Relaxed structures: bilayer FeOCl

The layers stand free in vacuum.

One layer alone (2 Cl, 2 Fe and 2 O atoms), relaxed in r2SCAN+rVV10:
6
Lattice="3.2728 0 0 0 3.8361 0 0 0 29.16" pbc="T T F"
Cl 0 1.918 15.907
Fe 1.636 1.918 17.628
O 1.636 0 18.132
O 0 1.918 18.908
Fe 0 0 19.412
Cl 1.636 0 21.133
